Relaxed crystal structures

Al17O21N3 (P1), relaxed in HSE06:
{"group": "P1", "cell": {"a": 5.65, "b": 7.914, "c": 9.634, "alpha": 66.22, "beta": 73, "gamma": 89.58}, "sites": [["Al", "1a", 0, 0, 0], ["Al", "1a", 0.0033, 0.9971, 0.5058], ["Al", "1a", 0.0824, 0.7011, 0.8331], ["Al", "1a", 0.1704, 0.1707, 0.6705], ["Al", "1a", 0.1807, 0.6573, 0.1638], ["Al", "1a", 0.2631, 0.6252, 0.5083], ["Al", "1a", 0.3357, 0.3365, 0.8485], ["Al", "1a", 0.3516, 0.3309, 0.3305], ["Al", "1a", 0.4191, 0.0325, 0.1674], ["Al", "1a", 0.5025, 0.9963, 0.5071], ["Al", "1a", 0.5949, 0.9654, 0.8413], ["Al", "1a", 0.6521, 0.6619, 0.6831], ["Al", "1a", 0.669, 0.6591, 0.163], ["Al", "1a", 0.7439, 0.3687, 0.5049], ["Al", "1a", 0.8243, 0.3295, 0.8463], ["Al", "1a", 0.8289, 0.823, 0.3446], ["Al", "1a", 0.9232, 0.2942, 0.1781], ["O", "1a", 0.0094, 0.2476, 0.0021], ["O", "1a", 0.0142, 0.239, 0.5029], ["O", "1a", 0.1453, 0.904, 0.1722], ["O", "1a", 0.1679, 0.4166, 0.1894], ["O", "1a", 0.1679, 0.4046, 0.6831], ["O", "1a", 0.1692, 0.9242, 0.661], ["O", "1a", 0.3204, 0.089, 0.8429], ["O", "1a", 0.3272, 0.0814, 0.3424], ["O", "1a", 0.3378, 0.5753, 0.8322], ["O", "1a", 0.3428, 0.583, 0.3258], ["O", "1a", 0.4942, 0.7582, 0.0205], ["O", "1a", 0.504, 0.2403, 0.9953], ["O", "1a", 0.6619, 0.4174, 0.6834], ["O", "1a", 0.6678, 0.4207, 0.1817], ["O", "1a", 0.6802, 0.911, 0.6663], ["O", "1a", 0.6897, 0.9046, 0.1726], ["O", "1a", 0.8414, 0.0677, 0.3468], ["O", "1a", 0.8401, 0.5762, 0.8214], ["O", "1a", 0.8475, 0.5952, 0.326], ["O", "1a", 0.9983, 0.7591, 0.5001], ["O", "1a", 1.0001, 0.7454, 0.0136], ["N", "1a", 0.482, 0.2354, 0.5062], ["N", "1a", 0.524, 0.7586, 0.5059], ["N", "1a", 0.8617, 0.0945, 0.8357]]}

Ba3P6O6N8 (P-3), relaxed in HSE06:
{"group": "P-3", "cell": {"a": 7.411, "c": 6.359}, "sites": [["Ba", "1a", 0, 0, 0], ["Ba", "2d", "1/3", "2/3", 0.1159], ["P", "6g", 0.1772, 0.4008, 0.6024], ["O", "6g", 0.0796, 0.368, 0.8202], ["N", "2d", "1/3", "2/3", 0.572], ["N", "6g", 0.023, 0.3291, 0.4037]]}

Al(NO3)3·6H2O (C2/c), relaxed in HSE06:
{"group": "C2/c", "cell": {"a": 11.98, "b": 12.117, "c": 8.519, "beta": 96.4}, "sites": [["N", "4e", 0, 0.0411, 0.25], ["N", "8f", 0.133, 0.3956, 0.514], ["H", "8f", 0.0485, 0.3212, 0.9412], ["H", "8f", 0.1192, 0.3621, 0.7995], ["H", "8f", 0.1174, 0.0969, 0.8844], ["H", "8f", 0.139, 0.2047, 0.236], ["H", "8f", 0.1928, 0.3244, 0.2657], ["H", "8f", 0.2191, 0.0405, 0.9937], ["Al", "4c", 0.25, 0.25, 0], ["O", "4e", 0, 0.9373, 0.25], ["O", "8f", 0.0665, 0.3203, 0.4723], ["O", "8f", 0.0824, 0.0903, 0.3154], ["O", "8f", 0.1207, 0.3161, 0.8948], ["O", "8f", 0.1289, 0.4444, 0.641], ["O", "8f", 0.1809, 0.1108, 0.9658], ["O", "8f", 0.1877, 0.2605, 0.1946], ["O", "8f", 0.205, 0.4227, 0.4263]]}

RbCO2N4 (C2/c), relaxed in HSE06:
{"group": "C2/c", "cell": {"a": 9.309, "b": 11.578, "c": 9.811, "beta": 113.49}, "sites": [["Rb", "4e", 0, 0.0429, 0.25], ["Rb", "4e", 0, 0.4536, 0.25], ["C", "8f", 0.1004, 0.2333, 0.9529], ["O", "8f", 0.1359, 0.3805, 0.5831], ["O", "8f", 0.2004, 0.2545, 0.3075], ["N", "8f", 0.0534, 0.2006, 0.6018], ["N", "8f", 0.1522, 0.338, 0.9346], ["N", "8f", 0.1622, 0.2788, 0.6256], ["N", "8f", 0.1981, 0.1455, 0.0179]]}

RbCO2N4 (P-1), relaxed in HSE06:
{"group": "P-1", "cell": {"a": 9.377, "b": 7.069, "c": 5.098, "alpha": 70.68, "beta": 110.63, "gamma": 78.53}, "sites": [["Rb", "2i", 0.3014, 0.35, 1.2922], ["C", "2i", 0.1149, 1.0091, -0.0829], ["N", "2i", 0.0346, 0.1804, -0.0645], ["N", "2i", 0.0808, 0.8283, -0.0181], ["N", "2i", 0.222, 1.0415, -0.2028], ["N", "2i", 0.3553, 0.8792, 0.9043], ["O", "2i", 0.4358, -0.0973, 0.756], ["O", "2i", 0.4054, 0.7131, 0.1472]]}

NbON (P21/c), relaxed in HSE06:
{"group": "P2_1/c", "cell": {"a": 4.964, "b": 5.015, "c": 5.164, "beta": 99.82}, "sites": [["Nb", "4e", 0.2076, 0.0487, 0.281], ["O", "4e", 0.4392, 0.178, 0.65], ["N", "4e", 0.0534, 0.7448, 0.5254]]}

Zr7O11N2 (P1), relaxed in HSE06:
{"group": "P1", "cell": {"a": 8.05, "b": 8.061, "c": 8.09, "alpha": 72.84, "beta": 72.37, "gamma": 72.47}, "sites": [["Zr", "1a", 0, 0, 0], ["Zr", "1a", 0.0122, 0.8403, 0.6353], ["Zr", "1a", 0.0843, 0.5776, 0.2842], ["Zr", "1a", 0.1567, 0.3865, 0.9214], ["Zr", "1a", 0.2124, 0.1871, 0.5856], ["Zr", "1a", 0.3294, 0.9458, 0.2384], ["Zr", "1a", 0.3964, 0.6948, 0.8926], ["Zr", "1a", 0.4392, 0.5048, 0.5389], ["Zr", "1a", 0.5211, 0.3167, 0.1818], ["Zr", "1a", 0.6056, 0.1004, 0.7935], ["Zr", "1a", 0.692, 0.8854, 0.4106], ["Zr", "1a", 0.7476, 0.7018, 0.0438], ["Zr", "1a", 0.806, 0.4909, 0.7145], ["Zr", "1a", 0.8922, 0.2259, 0.3394], ["O", "1a", 0.1139, 0.0531, 0.4425], ["O", "1a", 0.1187, 0.1443, 0.1174], ["O", "1a", 0.1994, 0.9406, 0.7675], ["O", "1a", 0.2092, 0.8015, 0.115], ["O", "1a", 0.2515, 0.7341, 0.4463], ["O", "1a", 0.2739, 0.5945, 0.7649], ["O", "1a", 0.2857, 0.4729, 0.0779], ["O", "1a", 0.3083, 0.4156, 0.3921], ["O", "1a", 0.4415, 0.0653, 0.4043], ["O", "1a", 0.4814, 0.1458, 0.058], ["O", "1a", 0.5166, 0.8699, 0.936], ["O", "1a", 0.5671, 0.7673, 0.2716], ["O", "1a", 0.5798, 0.6998, 0.6295], ["O", "1a", 0.6398, 0.389, 0.3495], ["O", "1a", 0.6494, 0.3503, 0.6919], ["O", "1a", 0.7786, 0.126, 0.1894], ["O", "1a", 0.8857, 0.7921, 0.1944], ["O", "1a", 0.9204, 0.6902, 0.5091], ["O", "1a", 0.9501, 0.5984, 0.8248], ["O", "1a", 0.9514, 0.4748, 0.1571], ["O", "1a", 0.9852, 0.3673, 0.4849], ["O", "1a", 0.9969, 0.263, 0.8229], ["N", "1a", 0.3506, 0.2649, 0.7181], ["N", "1a", 0.6275, 0.5176, 0.9768], ["N", "1a", 0.7753, 0.0209, 0.5469], ["N", "1a", 0.8457, 0.9311, 0.8737]]}

Y2Zr5O13 (P1), no spin, relaxed in HSE06:
{"group": "P1", "cell": {"a": 8.117, "b": 8.135, "c": 8.174, "alpha": 72.32, "beta": 73.19, "gamma": 73.1}, "sites": [["Zr", "1a", 0, 0, 0], ["Y", "1a", 0.021, 0.8229, 0.647], ["Zr", "1a", 0.1009, 0.6018, 0.2969], ["Zr", "1a", 0.1422, 0.3918, 0.9269], ["Zr", "1a", 0.2025, 0.1894, 0.579], ["Zr", "1a", 0.3124, 0.9556, 0.2461], ["Zr", "1a", 0.3886, 0.6965, 0.8781], ["Y", "1a", 0.4535, 0.5267, 0.5166], ["Zr", "1a", 0.5091, 0.3071, 0.1827], ["Zr", "1a", 0.5983, 0.0948, 0.7953], ["Y", "1a", 0.6858, 0.884, 0.4032], ["Y", "1a", 0.7372, 0.6644, 0.071], ["Zr", "1a", 0.805, 0.4831, 0.7048], ["Zr", "1a", 0.8908, 0.2324, 0.3296], ["O", "1a", 0.1066, 0.0589, 0.4412], ["O", "1a", 0.1108, 0.1394, 0.1161], ["O", "1a", 0.1938, 0.9379, 0.7652], ["O", "1a", 0.2194, 0.8114, 0.0936], ["O", "1a", 0.2173, 0.7331, 0.4131], ["O", "1a", 0.2549, 0.5947, 0.7564], ["O", "1a", 0.2891, 0.4813, 0.0734], ["O", "1a", 0.3114, 0.4017, 0.3925], ["O", "1a", 0.4231, 0.0782, 0.3903], ["O", "1a", 0.4731, 0.1405, 0.0482], ["O", "1a", 0.5396, 0.8514, 0.8954], ["O", "1a", 0.5383, 0.7706, 0.2827], ["O", "1a", 0.5709, 0.6817, 0.6362], ["O", "1a", 0.6497, 0.409, 0.3035], ["O", "1a", 0.6573, 0.3359, 0.6797], ["O", "1a", 0.7779, 0.1289, 0.1836], ["O", "1a", 0.8997, 0.7846, 0.1816], ["O", "1a", 0.9065, 0.6835, 0.5127], ["O", "1a", 0.9323, 0.5828, 0.8379], ["O", "1a", 0.9726, 0.453, 0.1562], ["O", "1a", 0.9856, 0.3708, 0.4855], ["O", "1a", 1.003, 0.2608, 0.8168], ["O", "1a", 0.3464, 0.243, 0.7286], ["O", "1a", 0.6157, 0.4942, 0.9624], ["O", "1a", 0.76, 0.0416, 0.5453], ["O", "1a", 0.8361, 0.9578, 0.8721]]}

RbCO2N3 (Pm), relaxed in HSE06:
{"group": "Pm", "cell": {"a": 5.746, "b": 3.996, "c": 7.205, "beta": 113.53}, "sites": [["Rb", "1b", 0.5591, 0.5, 0.8463], ["N", "1a", 0.1661, 0, 0.0172], ["N", "1a", 0.4033, 0, 0.1555], ["N", "1a", 0.4666, 0, 0.5156], ["C", "1a", 0.4222, 0, 0.344], ["O", "1a", 0.9815, 0, 0.0643], ["O", "1a", 1.142, 0, 0.8394]]}
